Relaxed surfaces of AuWTa2 (Fm-3m)

Miller indices refer to the conventional cell with roughly a = 6.5 Å. A slab's termination, or an adsorbate's site, needn't be the most stable one. Unless it was free, the lattice is the bulk crystal's, which may come from another functional.

A (110) slab (4 Au, 8 Ta and 4 W atoms), relaxed in RPBE with the first 8 atoms held:
16
Lattice="4.654 0 0 0 6.5818 0 0 0 21.881" pbc="T T F"
W 2.327 0 9.777
Ta 0 1.645 9.777
Au 2.327 3.291 9.777
Ta 0 4.936 9.777
Au 0 0 12.104
Ta 2.327 1.645 12.104
W 0 3.291 12.104
Ta 2.327 4.936 12.104
Au 0 0 7.387
Ta 2.327 1.7 7.522
Ta 2.327 4.882 7.522
W 0 3.291 7.615
W 2.327 0 14.266
Ta 0 1.591 14.36
Ta 0 4.99 14.36
Au 2.327 3.291 14.494

A (110) slab (4 Au, 8 Ta and 4 W atoms), relaxed in RPBE with the first 8 atoms held:
16
Lattice="4.654 0 0 0 6.5818 0 0 0 21.881" pbc="T T F"
Au 0 0 6.137
Ta 2.327 1.7 6.272
Ta 2.327 4.882 6.272
W 0 3.291 6.365
W 2.327 0 8.527
Ta 0 1.645 8.527
Au 2.327 3.291 8.527
Ta 0 4.936 8.527
Au 0 0 10.724
W 0 3.291 10.899
Ta 2.327 1.625 10.953
Ta 2.327 4.957 10.953
W 2.327 0 13.088
Ta 0 1.583 13.086
Ta 0 4.998 13.086
Au 2.327 3.291 13.318

A (110) slab with H added as an adsorbate (8 Au, 1 H, 16 Ta and 8 W atoms), relaxed in RPBE with the first 16 atoms held:
33
Lattice="4.654 6.5818 0 -4.654 6.5818 0 0 0 21.881" pbc="T T F"
Au 0 0 6.137
Au 0 6.582 6.137
Ta -2.327 4.882 6.272
Ta 2.327 4.882 6.272
Ta -2.327 8.281 6.272
Ta 2.327 8.281 6.272
W 0 3.291 6.365
W 0 9.873 6.365
Ta 0 1.645 8.527
Au -2.327 3.291 8.527
Au 2.327 3.291 8.527
Ta 0 4.936 8.527
W -2.327 6.582 8.527
W 2.327 6.582 8.527
Ta 0 8.227 8.527
Ta 0 11.518 8.527
Au -0.057 6.582 10.75
Au -4.637 6.582 10.761
W -0.004 3.298 10.903
Ta -2.349 4.927 10.92
Ta -2.349 8.236 10.92
W -0.004 9.865 10.903
Ta 2.314 4.969 10.952
Ta 2.314 8.194 10.952
W -2.381 6.582 13.045
Ta 0.002 1.602 13.115
Ta 0.057 4.998 13.131
W 2.347 6.582 13.094
Ta 0.057 8.166 13.131
Ta 0.002 11.562 13.115
Au -2.317 3.323 13.294
Au -2.317 9.84 13.294
H -0.82 6.582 14.17

A (110) slab with H added as an adsorbate (8 Au, 1 H, 16 Ta and 8 W atoms), relaxed in RPBE with the first 16 atoms held:
33
Lattice="4.654 6.5818 0 -4.654 6.5818 0 0 0 21.881" pbc="T T F"
Au 0 0 6.137
Au 0 6.582 6.137
Ta -2.327 4.882 6.272
Ta 2.327 4.882 6.272
Ta -2.327 8.281 6.272
Ta 2.327 8.281 6.272
W 0 3.291 6.365
W 0 9.873 6.365
Ta 0 1.645 8.527
Au -2.327 3.291 8.527
Au 2.327 3.291 8.527
Ta 0 4.936 8.527
W -2.327 6.582 8.527
W 2.327 6.582 8.527
Ta 0 8.227 8.527
Ta 0 11.518 8.527
Au 0 0 10.719
Au 0 6.582 10.748
W 0 3.278 10.885
W 0 9.886 10.885
Ta -2.326 4.959 10.958
Ta 2.326 4.959 10.958
Ta -2.326 8.205 10.958
Ta 2.326 8.205 10.958
Ta 0 1.57 13.093
Ta 0 4.939 13.103
W -2.334 6.582 13.111
W 2.334 6.582 13.111
Ta 0 8.225 13.103
Ta 0 11.594 13.093
Au -2.327 3.291 13.317
Au 2.327 3.291 13.317
H 0 6.582 14.235
